Relaxed structures: Amm2 BaTiO3(100) on I41/a SrWO4(001)

2 cells of BaTiO3(100) on 1 of SrWO4(001), with [001] along [100]; the film is strained by −4.6% and −4.9% in the plane and +4.8% along its normal. The learned potential PET-MAD placed the film on the substrate, for up to three pairs of terminations. DFT then relaxed up to 6 Å on each side of the interface, with the rest of the substrate held and the rest of the film rigid, and the same atoms of each slab alone.

The interface (10 Ba, 58 O, 7 Sr, 10 Ti and 7 W atoms), relaxed in r2SCAN+rVV10:
92
Lattice="5.4062 0 0 0 5.4062 0 0 0 53.76" pbc="T T F"
O 4.549 1.18 6.705
O 0.85 4.234 6.704
W 5.401 0.002 7.705
Sr 2.697 2.704 7.656
O 1.288 0.875 8.623
O 4.111 4.533 8.622
O 4.134 1.89 9.611
O 1.267 3.517 9.612
Sr 2.701 0 10.585
W 5.404 2.703 10.573
O 0.777 1.449 11.572
O 4.627 3.958 11.572
O 3.48 1.431 12.572
O 1.926 3.975 12.572
Sr 0 0 13.56
W 2.703 2.703 13.56
O 1.431 1.926 14.549
O 3.975 3.48 14.549
O 3.975 0.777 15.532
O 1.431 4.629 15.532
W 2.703 0 16.521
Sr 0 2.703 16.521
O 1.926 1.272 17.509
O 3.48 4.134 17.509
O 4.629 1.272 18.493
O 0.777 4.134 18.493
W 0 0 19.482
Sr 2.703 2.703 19.482
O 1.272 0.777 20.47
O 4.134 4.629 20.47
O 4.174 1.914 21.461
O 1.241 3.487 21.471
Sr 2.707 5.402 22.424
W 0.003 2.697 22.482
O 4.582 3.963 23.447
O 0.866 1.459 23.453
O 3.633 1.445 24.298
O 1.838 3.989 24.379
W 2.746 2.696 25.235
Sr 0.016 0.008 25.464
O 1.625 1.788 26.262
O 3.925 3.532 26.26
O 0.087 5.348 28.021
O 2.793 5.349 28.259
O 0.087 2.643 28.412
Ti 1.445 1.32 28.458
O 2.792 2.643 28.518
Ti 4.125 3.978 28.458
O 1.396 1.212 30.334
O 4.181 4.079 30.334
Ba 4.132 1.308 30.461
Ba 1.443 3.982 30.461
O 0.087 2.644 32.499
O 2.791 2.644 32.479
O 0.088 5.347 32.532
O 2.79 5.348 32.516
Ti 1.432 1.284 32.648
Ti 4.141 4 32.647
O 1.439 1.298 34.521
O 4.142 4.001 34.521
Ba 4.139 1.284 34.708
Ba 1.435 3.988 34.708
O 0.084 2.609 36.666
O 2.803 2.608 36.666
O 0.1 5.311 36.666
O 2.787 5.312 36.666
Ti 1.432 1.285 36.887
Ti 4.135 3.988 36.887
O 1.439 1.298 38.685
O 4.142 4.001 38.685
Ba 4.139 1.284 38.872
Ba 1.435 3.988 38.872
O 0.084 2.609 40.83
O 2.803 2.608 40.83
O 0.1 5.311 40.83
O 2.787 5.312 40.83
Ti 1.432 1.285 41.051
Ti 4.135 3.988 41.051
O 1.436 1.275 42.935
O 4.139 3.978 42.935
Ba 4.139 1.278 42.99
Ba 1.436 3.981 42.99
O 0.084 2.625 45.076
O 2.789 2.625 45.076
O 0.086 5.328 45.076
O 2.787 5.328 45.076
Ti 1.434 1.275 45.154
Ti 4.137 3.979 45.154
O 1.433 1.274 47.057
Ba 4.141 1.278 47.093
Ba 1.438 3.981 47.093
O 4.136 3.978 47.057

The strained slab of Amm2 BaTiO3(100) alone (10 Ba, 30 O and 10 Ti atoms), relaxed in r2SCAN+rVV10:
50
Lattice="5.4062 0 0 0 5.4062 0 0 0 32" pbc="T T F"
O 0.11 2.625 6.574
O 2.813 2.624 6.574
O 0.11 5.327 6.575
O 2.813 5.328 6.574
Ti 1.459 1.273 6.773
Ti 4.162 3.976 6.773
O 1.46 1.273 8.619
O 4.163 3.976 8.619
Ba 4.163 1.273 8.735
Ba 1.46 3.976 8.735
O 0.109 2.625 10.791
O 2.814 2.624 10.791
O 0.11 5.327 10.79
O 2.812 5.328 10.791
Ti 1.457 1.272 10.95
Ti 4.16 3.975 10.95
O 1.46 1.28 12.814
O 4.163 3.983 12.814
Ba 4.16 1.267 13.001
Ba 1.457 3.97 13.001
O 0.105 2.592 14.96
O 2.824 2.59 14.959
O 0.121 5.293 14.959
O 2.808 5.295 14.96
Ti 1.453 1.268 15.181
Ti 4.156 3.971 15.181
O 1.46 1.28 16.978
O 4.163 3.983 16.978
Ba 4.16 1.267 17.165
Ba 1.457 3.97 17.165
O 0.105 2.592 19.123
O 2.824 2.59 19.123
O 0.121 5.293 19.123
O 2.808 5.295 19.123
Ti 1.453 1.268 19.344
Ti 4.156 3.971 19.344
O 1.458 1.257 21.228
O 4.16 3.96 21.228
Ba 4.16 1.26 21.283
Ba 1.457 3.963 21.283
Ti 1.455 1.258 23.447
O 0.105 2.608 23.369
O 2.81 2.607 23.369
Ti 4.158 3.961 23.447
O 0.107 5.31 23.369
O 2.808 5.311 23.369
O 1.454 1.257 25.351
Ba 4.162 1.26 25.387
Ba 1.459 3.963 25.387
O 4.157 3.96 25.351

The interface (10 Ba, 58 O, 7 Sr, 10 Ti and 7 W atoms), relaxed in r2SCAN+rVV10:
92
Lattice="5.4062 0 0 0 5.4062 0 0 0 56" pbc="T T F"
O 4.549 1.18 7.612
O 0.85 4.234 7.611
W 5.401 0.002 8.612
Sr 2.697 2.704 8.563
O 1.288 0.875 9.53
O 4.111 4.533 9.529
O 4.134 1.89 10.518
O 1.267 3.517 10.519
Sr 2.701 0 11.492
W 5.404 2.703 11.48
O 0.777 1.449 12.479
O 4.627 3.958 12.479
O 3.48 1.431 13.479
O 1.926 3.975 13.479
Sr 0 0 14.467
W 2.703 2.703 14.467
O 1.431 1.926 15.456
O 3.975 3.48 15.456
O 3.975 0.777 16.439
O 1.431 4.629 16.439
W 2.703 0 17.428
Sr 0 2.703 17.428
O 1.926 1.272 18.416
O 3.48 4.134 18.416
O 4.629 1.272 19.4
O 0.777 4.134 19.4
W 0 0 20.389
Sr 2.703 2.703 20.389
O 1.272 0.777 21.377
O 4.134 4.629 21.377
O 4.178 1.911 22.364
O 1.242 3.506 22.376
Sr 2.7 0.017 23.332
W 5.402 2.72 23.381
O 4.578 3.984 24.346
O 0.883 1.526 24.382
O 3.623 1.448 25.189
O 1.872 4.09 25.346
W 2.773 2.735 26.122
Sr 0.016 0.081 26.394
O 1.667 1.888 27.21
O 4 3.478 27.153
O 5.336 0.163 28.882
Ba 2.659 0.219 29.543
Ba 5.371 2.888 29.518
O 2.66 2.936 29.787
O 1.289 1.532 31.637
O 4.04 1.537 31.627
Ti 2.662 2.92 31.625
O 1.281 4.294 31.644
O 4.037 4.295 31.654
Ti 5.363 0.211 31.938
O 2.66 2.917 33.731
O 5.363 0.22 33.759
Ba 2.659 0.216 33.859
Ba 5.363 2.92 33.858
O 1.32 1.554 35.895
O 4.008 1.556 35.895
O 1.304 4.259 35.895
O 4.023 4.257 35.895
Ti 5.355 0.232 36.116
Ti 2.652 2.935 36.116
O 5.362 0.245 37.914
O 2.659 2.948 37.914
Ba 2.656 0.231 38.1
Ba 5.359 2.934 38.1
O 1.32 1.554 40.058
O 4.008 1.556 40.059
O 1.304 4.259 40.059
O 4.023 4.257 40.058
Ti 5.355 0.232 40.28
Ti 2.652 2.935 40.28
O 5.362 0.245 42.077
O 2.659 2.948 42.077
Ba 2.656 0.231 42.264
Ba 5.359 2.934 42.264
O 1.307 1.586 44.256
O 4.008 1.587 44.255
O 1.304 4.291 44.255
O 4.01 4.289 44.256
Ti 5.36 0.235 44.363
Ti 2.657 2.938 44.363
O 5.362 0.233 46.33
O 2.659 2.937 46.33
Ba 2.654 0.24 46.392
Ba 5.357 2.943 46.392
Ti 5.334 0.266 48.288
Ti 2.631 2.969 48.288
O 1.335 1.558 48.403
O 4.035 1.558 48.407
O 1.332 4.261 48.407
O 4.038 4.261 48.403

The strained slab of Amm2 BaTiO3(100) alone (10 Ba, 30 O and 10 Ti atoms), relaxed in r2SCAN+rVV10:
50
Lattice="5.4062 0 0 0 5.4062 0 0 0 32" pbc="T T F"
Ba 2.637 0.256 6.624
O 5.34 0.256 6.62
O 2.637 2.959 6.62
Ba 5.34 2.959 6.624
O 1.285 1.607 8.612
O 3.988 1.607 8.612
O 1.285 4.311 8.612
O 3.989 4.31 8.612
Ti 5.34 0.256 8.687
Ti 2.636 2.959 8.687
O 5.34 0.257 10.638
O 2.637 2.96 10.638
Ba 2.636 0.256 10.784
Ba 5.339 2.959 10.783
O 1.297 1.593 12.814
O 3.985 1.595 12.815
O 1.282 4.298 12.815
O 4 4.296 12.814
Ti 5.332 0.271 13.036
Ti 2.629 2.974 13.036
O 5.34 0.283 14.833
O 2.636 2.986 14.833
Ba 2.633 0.27 15.02
Ba 5.336 2.973 15.02
O 1.297 1.593 16.978
O 3.985 1.595 16.978
O 1.282 4.298 16.978
O 4 4.296 16.978
Ti 5.332 0.271 17.199
Ti 2.629 2.974 17.199
O 5.34 0.283 18.997
O 2.636 2.986 18.997
Ba 2.633 0.27 19.183
Ba 5.336 2.973 19.183
O 1.284 1.625 21.175
O 3.985 1.626 21.174
O 1.282 4.329 21.174
O 3.987 4.328 21.175
Ti 5.338 0.274 21.282
Ti 2.634 2.977 21.282
O 5.339 0.272 23.25
O 2.636 2.975 23.25
Ba 2.631 0.279 23.312
Ba 5.335 2.982 23.312
Ti 5.312 0.305 25.208
Ti 2.608 3.008 25.208
O 1.312 1.596 25.323
O 4.013 1.597 25.326
O 1.31 4.3 25.326
O 4.015 4.299 25.323
